Relaxed surfaces of Cl2ZnAs2 (P-3m1)

Miller indices refer to the conventional cell with roughly a = 3.6 Å, c = 20.2 Å. A slab's termination, or an adsorbate's site, needn't be the most stable one. Unless it was free, the lattice is the bulk crystal's, which may come from another functional.

A (0001) slab (4 As, 4 Cl and 2 Zn atoms), relaxed in r2SCAN+rVV10:
10
Lattice="3.5594 0 0 -1.7797 3.0826 0 0 0 31.7091" pbc="T T F"
As 0 2.055 6.94
As 0 0 8.31
Cl 0 2.055 11.608
Zn 0 0 12.963
Cl 1.78 1.028 14.317
Cl 0 2.055 17.392
Zn 0 0 18.746
Cl 1.78 1.028 20.101
As 0 0 23.399
As 1.78 1.028 24.769

A (0001) slab (4 As, 4 Cl and 2 Zn atoms), relaxed in r2SCAN+rVV10:
10
Lattice="3.5594 0 0 -1.7797 3.0826 0 0 0 31.9655" pbc="T T F"
Cl 0 2.055 7.012
Zn 0 0 8.367
Cl 1.78 1.028 9.722
As 0 0 12.999
As 1.78 1.028 14.366
As 0 2.055 17.599
As 0 0 18.966
Cl 0 2.055 22.244
Zn 0 0 23.599
Cl 1.78 1.028 24.954
